Relaxed structures: Fm-3m Al(100) on R-3m B(11-20)

9 cells of Al(100) on 2 of B(11-20), with [011] along [1-100]; the film is strained by +0.5% and −1.2% in the plane and +0.5% along its normal. The learned potential PET-MAD placed the film on the substrate, for up to three pairs of terminations. DFT then relaxed up to 6 Å on each side of the interface, with the rest of the substrate held and the rest of the film rigid, and the same atoms of each slab alone.

The interface (Al54B168), relaxed in r2SCAN+rVV10:
222
Lattice="-4.7586 7.0191 0 -5.3161 -7.0191 0 0 0 43.2" pbc="T T F"
B -4.481 -3.979 7.249
B -5.868 -3.052 7.242
B -4.202 3.04 7.249
B -5.589 3.967 7.242
B -5.87 -4.605 7.768
B -4.484 -2.427 7.771
B -5.591 2.414 7.768
B -4.206 4.593 7.771
B -4.399 -5.178 8.598
B -3.462 -3.578 8.563
B -6.886 -3.448 8.561
B -5.95 -1.849 8.595
B -4.12 1.841 8.598
B -3.183 3.441 8.563
B -6.607 3.571 8.561
B -5.671 5.17 8.595
B -5.996 -4.714 9.442
B -4.353 -2.314 9.446
B -6.804 -0.569 9.443
B -1.766 -0.569 9.443
B -8.306 0.564 9.44
B -3.268 0.564 9.44
B -5.717 2.305 9.442
B -4.074 4.705 9.446
B -4.441 -4.03 9.993
B -5.907 -2.997 9.986
B -4.162 2.989 9.993
B -5.628 4.022 9.986
B -8.39 -1.13 10.055
B -3.352 -1.13 10.055
B -6.717 1.127 10.057
B -1.68 1.127 10.057
B -6.896 -1.541 10.945
B -1.859 -1.541 10.945
B -5.875 -0.088 10.947
B -0.837 -0.088 10.947
B -9.234 0.085 10.944
B -4.197 0.085 10.944
B -8.213 1.535 10.943
B -3.176 1.535 10.943
B -8.408 -1.172 11.812
B -3.371 -1.172 11.812
B -6.703 1.17 11.815
B -1.665 1.17 11.815
B -4.457 -4.028 11.94
B -5.896 -2.991 11.94
B -4.178 2.991 11.94
B -5.617 4.028 11.94
B -6.837 -0.519 12.378
B -1.799 -0.519 12.378
B -8.275 0.519 12.378
B -3.238 0.519 12.378
B -6.019 -4.688 12.512
B -4.334 -2.331 12.512
B -5.74 2.331 12.512
B -4.055 4.688 12.512
B -4.494 -5.06 13.383
B -3.488 -3.58 13.383
B -6.866 -3.439 13.383
B -5.86 -1.959 13.383
B -4.215 1.96 13.383
B -3.209 3.44 13.383
B -6.587 3.58 13.383
B -5.581 5.06 13.383
B -6.019 -4.688 14.254
B -4.334 -2.331 14.254
B -5.74 2.331 14.254
B -4.055 4.688 14.254
B -6.837 -0.519 14.388
B -1.799 -0.519 14.388
B -8.275 0.519 14.388
B -3.238 0.519 14.388
B -4.457 -4.028 14.826
B -5.896 -2.991 14.826
B -4.178 2.991 14.826
B -5.617 4.028 14.826
B -8.399 -1.179 14.96
B -3.361 -1.179 14.96
B -6.713 1.179 14.96
B -1.676 1.179 14.96
B -6.873 -1.55 15.831
B -1.836 -1.55 15.831
B -5.867 -0.07 15.831
B -0.83 -0.07 15.831
B -9.245 0.07 15.831
B -4.208 0.07 15.831
B -8.239 1.55 15.831
B -3.202 1.55 15.831
B -8.399 -1.179 16.702
B -3.361 -1.179 16.702
B -6.713 1.179 16.702
B -1.676 1.179 16.702
B -4.457 -4.028 16.836
B -5.896 -2.991 16.836
B -4.178 2.991 16.836
B -5.617 4.028 16.836
B -6.837 -0.519 17.274
B -1.799 -0.519 17.274
B -8.275 0.519 17.274
B -3.238 0.519 17.274
B -6.019 -4.688 17.408
B -4.334 -2.331 17.408
B -5.74 2.331 17.408
B -4.055 4.688 17.408
B -4.494 -5.06 18.279
B -3.488 -3.58 18.279
B -6.866 -3.439 18.279
B -5.86 -1.959 18.279
B -4.215 1.96 18.279
B -3.209 3.44 18.279
B -6.587 3.58 18.279
B -5.581 5.06 18.279
B -6.019 -4.688 19.15
B -4.334 -2.331 19.15
B -5.74 2.331 19.15
B -4.055 4.688 19.15
B -6.837 -0.519 19.284
B -1.799 -0.519 19.284
B -8.275 0.519 19.284
B -3.238 0.519 19.284
B -4.455 -4.027 19.725
B -5.899 -2.996 19.724
B -4.177 2.996 19.724
B -5.618 4.029 19.723
B -3.365 -1.168 19.839
B -6.711 1.17 19.838
B -8.406 -1.176 19.874
B -1.669 1.178 19.871
B -6.892 -1.545 20.738
B -1.852 -1.544 20.722
B -5.87 -0.071 20.714
B -0.831 -0.07 20.736
B -9.241 0.077 20.735
B -4.208 0.077 20.713
B -8.224 1.545 20.719
B -3.182 1.547 20.73
B -3.383 -1.168 21.577
B -8.405 -1.141 21.639
B -6.701 1.174 21.578
B -1.671 1.154 21.633
B -4.481 -4.021 21.698
B -5.913 -3.02 21.712
B -4.168 3.02 21.706
B -5.587 4.036 21.699
B -1.789 -0.569 22.216
B -6.821 -0.541 22.199
B -8.293 0.587 22.231
B -3.268 0.559 22.207
B -4.368 -2.309 22.272
B -5.722 2.318 22.271
B -6.008 -4.733 22.359
B -4.051 4.734 22.366
B -4.408 -5.107 23.098
B -3.488 -3.557 23.102
B -5.908 -1.933 23.086
B -4.162 1.909 23.076
B -6.59 3.568 23.086
B -5.654 5.091 23.115
B -6.851 -3.468 23.208
B -3.21 3.446 23.185
B -4.386 -2.292 24.023
B -5.718 2.28 24.029
B -5.851 -4.727 24.139
B -4.155 4.676 24.162
Al -3.018 -0.625 24.255
Al -6.746 0.318 24.324
B -5.705 3.955 24.548
B -4.338 -4.008 24.554
B -5.868 -2.995 24.605
B -4.179 2.952 24.565
Al -1.224 0.857 25.639
Al -8.814 -0.663 25.725
Al -7.357 2.721 25.704
Al -7.705 -3.22 25.807
Al -3.935 1.314 25.9
Al -5.252 -1.278 25.977
Al -6.078 5.15 26.263
Al -8.649 1.409 27.897
Al -5.486 -3.282 27.973
Al -3.27 -1.686 28.021
Al -7.09 -0.921 27.988
Al -2.388 2.132 27.999
Al -4.033 4.525 28.006
Al -0.832 -0.111 28.135
Al -6.314 2.954 28.105
Al -4.814 0.623 28.176
Al -5.808 -5.188 29.993
Al -3.534 -3.646 29.972
Al -7.406 -2.874 29.985
Al -5.129 -1.331 30.039
Al -9.007 -0.528 29.992
Al -2.811 0.246 30.006
Al -6.75 1.025 30
Al -4.379 2.6 29.995
Al -6.003 4.93 30.003
Al -5.476 -3.263 31.96
Al -3.175 -1.703 31.96
Al -7.062 -0.923 31.96
Al -0.875 -0.143 31.96
Al -4.761 0.636 31.96
Al -8.648 1.416 31.96
Al -2.461 2.196 31.96
Al -6.348 2.976 31.96
Al -4.047 4.536 31.96
Al -5.836 -5.215 33.979
Al -3.535 -3.655 33.979
Al -7.422 -2.875 33.979
Al -5.121 -1.315 33.979
Al -9.008 -0.535 33.979
Al -2.82 0.245 33.979
Al -6.707 1.025 33.979
Al -4.407 2.585 33.979
Al -5.993 4.924 33.979
Al -5.477 -3.266 36.013
Al -3.177 -1.706 36.013
Al -7.063 -0.926 36.013
Al -0.876 -0.147 36.013
Al -4.763 0.633 36.013
Al -8.65 1.413 36.013
Al -2.462 2.193 36.013
Al -6.349 2.973 36.013
Al -4.048 4.533 36.013

The strained slab of Fm-3m Al(100) alone (Al54), relaxed in r2SCAN+rVV10:
54
Lattice="-4.7586 7.0191 0 -5.3161 -7.0191 0 0 0 24" pbc="T T F"
Al -5.78 -5.172 7.092
Al -3.479 -3.612 7.092
Al -7.366 -2.832 7.092
Al -5.065 -1.272 7.092
Al -8.952 -0.492 7.092
Al -2.765 0.288 7.092
Al -6.652 1.068 7.092
Al -4.351 2.627 7.092
Al -5.937 4.967 7.092
Al -5.423 -3.222 9.07
Al -3.122 -1.662 9.07
Al -7.009 -0.882 9.07
Al -0.821 -0.102 9.07
Al -4.708 0.678 9.07
Al -8.595 1.458 9.07
Al -2.407 2.238 9.07
Al -6.294 3.018 9.07
Al -3.993 4.577 9.07
Al -5.78 -5.171 11.022
Al -3.479 -3.612 11.022
Al -7.366 -2.832 11.022
Al -5.065 -1.272 11.022
Al -8.952 -0.492 11.022
Al -2.764 0.288 11.022
Al -6.651 1.068 11.022
Al -4.351 2.628 11.022
Al -5.937 4.967 11.022
Al -5.423 -3.221 13.012
Al -3.122 -1.662 13.012
Al -7.009 -0.882 13.012
Al -0.821 -0.102 13.012
Al -4.708 0.678 13.012
Al -8.595 1.458 13.012
Al -2.407 2.238 13.012
Al -6.294 3.018 13.012
Al -3.993 4.578 13.012
Al -5.782 -5.173 15.031
Al -3.482 -3.613 15.031
Al -7.369 -2.833 15.031
Al -5.068 -1.273 15.031
Al -8.955 -0.493 15.031
Al -2.767 0.286 15.031
Al -6.654 1.066 15.031
Al -4.353 2.626 15.031
Al -5.939 4.966 15.031
Al -5.424 -3.224 17.064
Al -3.123 -1.665 17.064
Al -7.01 -0.885 17.064
Al -0.822 -0.105 17.064
Al -4.709 0.675 17.064
Al -8.596 1.455 17.064
Al -2.408 2.235 17.064
Al -6.295 3.015 17.064
Al -3.995 4.575 17.064
